Relaxed structures: P-3m1 Ti2O(10-10) on Pmn21 Cu2HgSiSe4(010)

7 cells of Ti2O(10-10) on 2 of Cu2HgSiSe4(010), with [1-216] along [101]; the film is strained by +3.2% and +2.6% in the plane and −1.7% along its normal. The learned potential PET-MAD placed the film on the substrate, for up to three pairs of terminations. DFT then relaxed up to 6 Å on each side of the interface, with the rest of the substrate held and the rest of the film rigid, and the same atoms of each slab alone.

The interface (32 Cu, 16 Hg, 35 O, 64 Se, 16 Si and 70 Ti atoms), relaxed in r2SCAN+rVV10:
233
Lattice="6.5741 8.0027 0 -6.5741 8.0027 0 0 0 51.2" pbc="T T F"
Se 0.906 2.204 6.686
Se 0.906 5.802 6.688
Se 0.906 10.207 6.686
Se 0.906 13.805 6.688
Se -2.19 3.998 7.416
Se -2.19 12 7.416
Cu -3.512 5.92 7.556
Cu 3.062 5.92 7.556
Cu -3.514 10.077 7.559
Cu 3.06 10.077 7.559
Si 0.088 4.004 7.824
Si 0.088 12.007 7.824
Hg -6.447 8.008 7.98
Hg 0.127 8.008 7.98
Se -2.585 7.999 8.121
Se 3.989 7.999 8.121
Hg -3.284 11.998 9.951
Hg 3.29 11.998 9.951
Se 0.615 4.004 10.075
Se 0.615 12.007 10.075
Si -3.242 8.002 10.307
Si 3.332 8.002 10.307
Se -5.526 8.002 10.505
Se 1.048 8.002 10.505
Cu 0.007 2.009 11.252
Cu 0.007 5.994 11.252
Cu 0.007 10.011 11.252
Cu 0.007 13.997 11.252
Se -2.379 6.189 11.383
Se 4.195 6.189 11.383
Se -2.379 9.817 11.383
Se 4.195 9.817 11.383
Se 0.908 2.187 13.497
Se 0.908 5.815 13.497
Se 0.908 10.19 13.497
Se 0.908 13.818 13.497
Cu -3.28 6.01 13.628
Cu 3.294 6.01 13.628
Cu -3.28 9.995 13.628
Cu 3.294 9.995 13.628
Se -2.239 4.001 14.399
Se -2.239 12.004 14.399
Si 0.053 4.001 14.614
Si 0.053 12.004 14.614
Se -2.666 8.003 14.809
Hg -0.01 8.003 14.799
Se 3.908 8.003 14.809
Hg 6.564 8.003 14.799
Se 0.621 4.001 16.843
Se 0.621 12.004 16.843
Hg 3.277 4.001 16.853
Hg 3.277 12.004 16.853
Si -3.234 8.003 17.038
Si 3.34 8.003 17.038
Se -5.527 8.003 17.253
Se 1.048 8.003 17.253
Cu 0.007 2.009 18.024
Cu 0.007 5.994 18.024
Cu 0.007 10.011 18.024
Cu 0.007 13.997 18.024
Se -2.379 6.189 18.155
Se 4.195 6.189 18.155
Se -2.379 9.817 18.155
Se 4.195 9.817 18.155
Se 0.908 2.187 20.269
Se 0.908 5.815 20.269
Se 0.908 10.19 20.269
Se 0.908 13.818 20.269
Cu -3.28 6.01 20.4
Cu 3.294 6.01 20.4
Cu -3.28 9.995 20.4
Cu 3.294 9.995 20.4
Se -2.239 4.001 21.171
Se -2.239 12.004 21.171
Si 0.053 4.001 21.387
Si 0.053 12.004 21.387
Se -2.666 8.003 21.582
Hg -0.01 8.003 21.571
Se 3.908 8.003 21.582
Hg 6.564 8.003 21.571
Se 0.621 4.001 23.615
Hg 3.277 4.001 23.626
Se 0.621 12.004 23.615
Hg 3.277 12.004 23.626
Si -3.234 8.003 23.81
Si 3.34 8.003 23.81
Se -5.527 8.003 24.026
Se 1.048 8.003 24.026
Cu 0.007 2.009 24.796
Cu 0.007 5.994 24.796
Cu 0.007 10.011 24.796
Cu 0.007 13.997 24.796
Se -2.379 6.189 24.927
Se 4.195 6.189 24.927
Se -2.379 9.817 24.927
Se 4.195 9.817 24.927
Se 0.908 2.187 27.041
Se 0.908 5.815 27.041
Se 0.908 10.19 27.041
Se 0.908 13.818 27.041
Cu -3.264 5.757 27.093
Cu 3.296 6.006 27.175
Cu 3.331 10.037 27.198
Cu -3.246 9.962 27.266
Hg -0.282 8.039 28.03
Hg 6.519 7.993 28.104
Se -2.31 12.034 28.123
Si -0.05 12.001 28.074
Si -0.034 4.032 28.202
Se -2.275 3.946 28.263
Se -2.799 7.787 28.31
Se 3.95 8.005 28.433
Hg -3.606 9.986 29.944
Se 1.271 12.188 29.867
Se 0.691 4.168 30.493
Hg -3.451 6.234 30.613
Se 1.469 8.3 30.564
Si 3.814 8.126 30.763
Se -6.378 7.803 30.946
Cu 1.331 10.453 31.519
Se -1.493 11.126 31.597
Cu -0.056 2.039 31.878
Se 3.813 5.789 31.915
Cu 1.123 6.283 31.855
Cu 0.313 12.655 31.939
Si -4.429 8.876 32.047
Se 3.621 11.253 32.039
Se -1.345 7.63 32.135
Ti 5.181 7.71 33.009
Ti -2.466 5.465 33.138
Ti -5.191 6.597 33.119
Ti 2.27 8.64 33.101
Ti 0.353 4.151 33.203
Ti -3.517 11.007 33.158
Ti -0.561 9.735 33.314
Ti 1.786 11.666 33.965
Ti -1.058 12.782 33.962
Ti -1.888 2.415 34.06
Ti 2.63 5.866 34.078
Ti -0.055 6.971 34.142
Ti -2.967 8.213 34.066
Ti 0.834 1.338 34.158
O 2.724 9.85 34.792
O -0.099 11.033 34.812
O -2.945 12.14 34.825
O 0.81 5.252 34.934
O -1.983 6.446 34.909
O -4.809 7.602 34.931
O 5.534 8.696 34.876
Ti 3.629 8.033 35.61
Ti -0.152 14.923 35.632
Ti 1.725 3.492 35.689
Ti -1.105 4.618 35.66
Ti -3.901 5.791 35.652
Ti 0.846 9.203 35.662
Ti -2.041 10.385 35.692
Ti 4.163 5.366 36.517
Ti -1.461 7.698 36.523
Ti 3.211 11.091 36.5
Ti 0.399 12.227 36.493
Ti -0.548 1.939 36.568
Ti 1.347 6.511 36.577
Ti -4.283 8.815 36.572
O 4.114 9.286 37.337
O 1.313 10.446 37.342
O 2.243 4.716 37.371
O -0.585 5.862 37.367
O -3.384 7.004 37.355
O -6.221 8.134 37.361
O -1.503 11.591 37.354
Ti 0.324 4.07 38.208
Ti -2.491 5.211 38.195
Ti 5.023 7.498 38.191
Ti 2.22 8.648 38.189
Ti -0.6 9.794 38.2
Ti -3.424 10.939 38.21
Ti 1.263 14.358 38.192
Ti 0.891 1.405 39.008
Ti -1.927 2.549 39.008
Ti 2.769 5.978 39.008
Ti -0.049 7.122 39.008
Ti -2.866 8.265 39.008
Ti 1.83 11.694 39.008
Ti -0.988 12.838 39.008
O 0.848 5.333 39.862
O -1.969 6.476 39.862
O -4.787 7.619 39.862
O 5.544 8.763 39.862
O 2.726 9.906 39.862
O -0.091 11.049 39.862
O -2.909 12.192 39.862
Ti 1.761 3.56 40.706
Ti -1.057 4.704 40.706
Ti -3.874 5.847 40.706
Ti 3.639 8.133 40.706
Ti 0.821 9.277 40.706
Ti -1.996 10.42 40.706
Ti -0.118 14.993 40.706
Ti -0.507 2.019 41.471
Ti 4.189 5.448 41.471
Ti 1.371 6.592 41.471
Ti -1.446 7.735 41.471
Ti -4.263 8.878 41.471
Ti 3.25 11.165 41.471
Ti 0.432 12.308 41.471
O 2.268 4.786 42.337
O -0.55 5.929 42.337
O -3.367 7.072 42.337
O -6.185 8.216 42.337
O 4.146 9.359 42.337
O 1.328 10.502 42.337
O -1.489 11.645 42.337
Ti 0.345 4.125 43.277
Ti -2.472 5.268 43.277
Ti 5.041 7.554 43.277
Ti 2.223 8.698 43.277
Ti -0.594 9.841 43.277
Ti -3.412 10.984 43.277
Ti 1.284 14.414 43.277
Ti 0.83 1.289 43.974
Ti -1.988 2.433 43.974
Ti 2.708 5.862 43.974
Ti -0.11 7.005 43.974
Ti -2.927 8.149 43.974
Ti 1.769 11.578 43.974
Ti -1.049 12.722 43.974
O 0.918 5.501 44.613
O -1.9 6.644 44.613
O -4.717 7.787 44.613
O 5.614 8.93 44.613
O 2.796 10.074 44.613
O -0.021 11.217 44.613
O -2.839 12.36 44.613

The strained slab of P-3m1 Ti2O(10-10) alone (35 O and 70 Ti atoms), relaxed in r2SCAN+rVV10:
105
Lattice="6.5741 8.0027 0 -6.5741 8.0027 0 0 0 25.6" pbc="T T F"
Ti 0.365 4.017 7.073
Ti -2.453 5.16 7.073
Ti 5.062 7.447 7.073
Ti 2.241 8.591 7.074
Ti -0.573 9.733 7.073
Ti -3.394 10.877 7.073
Ti 1.302 14.307 7.074
Ti 0.885 1.286 7.842
Ti -1.932 2.43 7.843
Ti 2.764 5.859 7.843
Ti -0.054 7.003 7.842
Ti -2.871 8.146 7.843
Ti 1.825 11.575 7.843
Ti -0.993 12.719 7.843
O 0.864 5.238 8.667
O -1.953 6.381 8.667
O -4.77 7.524 8.667
O 5.56 8.667 8.667
O 2.743 9.81 8.667
O -0.075 10.954 8.667
O -2.892 12.097 8.667
Ti 1.778 3.467 9.514
Ti -1.04 4.611 9.514
Ti -3.857 5.753 9.514
Ti 3.656 8.04 9.514
Ti 0.838 9.183 9.514
Ti -1.979 10.327 9.514
Ti -0.101 14.9 9.514
Ti -0.494 1.921 10.325
Ti 4.202 5.35 10.325
Ti 1.385 6.494 10.325
Ti -1.433 7.637 10.325
Ti -4.25 8.78 10.325
Ti 3.263 11.067 10.325
Ti 0.446 12.21 10.325
O 2.291 4.707 11.175
O -0.526 5.85 11.175
O -3.344 6.993 11.175
O -6.161 8.137 11.175
O 4.17 9.28 11.175
O 1.352 10.423 11.175
O -1.465 11.566 11.175
Ti 0.375 4.054 12.017
Ti -2.442 5.198 12.017
Ti 5.071 7.484 12.017
Ti 2.253 8.627 12.017
Ti -0.564 9.771 12.017
Ti -3.382 10.914 12.017
Ti 1.314 14.344 12.017
Ti 0.94 1.396 12.816
Ti -1.878 2.539 12.816
Ti 2.818 5.969 12.816
Ti 0.001 7.112 12.816
Ti -2.817 8.255 12.816
Ti 1.879 11.685 12.816
Ti -0.938 12.828 12.816
O 0.897 5.323 13.669
O -1.92 6.467 13.669
O -4.738 7.61 13.669
O 5.593 8.753 13.669
O 2.776 9.896 13.669
O -0.042 11.04 13.669
O -2.859 12.183 13.669
Ti 1.81 3.551 14.513
Ti -1.008 4.694 14.513
Ti -3.825 5.837 14.513
Ti 3.688 8.124 14.513
Ti 0.871 9.267 14.513
Ti -1.947 10.41 14.513
Ti -0.068 14.983 14.513
Ti -0.458 2.009 15.278
Ti 4.238 5.439 15.278
Ti 1.421 6.582 15.278
Ti -1.397 7.725 15.278
Ti -4.214 8.869 15.278
Ti 3.299 11.155 15.278
Ti 0.482 12.298 15.278
O 2.317 4.776 16.144
O -0.5 5.92 16.144
O -3.318 7.063 16.144
O -6.136 8.206 16.144
O 4.195 9.349 16.144
O 1.378 10.492 16.144
O -1.44 11.636 16.144
Ti 0.394 4.115 17.085
Ti -2.423 5.258 17.085
Ti -5.241 6.402 17.085
Ti 5.09 7.545 17.085
Ti 2.273 8.688 17.085
Ti -0.545 9.831 17.085
Ti -3.362 10.975 17.085
Ti 0.879 1.28 17.781
Ti -1.939 2.423 17.781
Ti 2.757 5.853 17.781
Ti -0.06 6.996 17.781
Ti -2.878 8.139 17.781
Ti 1.818 11.569 17.781
Ti -0.999 12.712 17.781
O 0.967 5.491 18.421
O -1.85 6.634 18.421
O -4.668 7.778 18.421
O 5.663 8.921 18.421
O 2.845 10.064 18.421
O 0.028 11.207 18.421
O -2.79 12.351 18.421
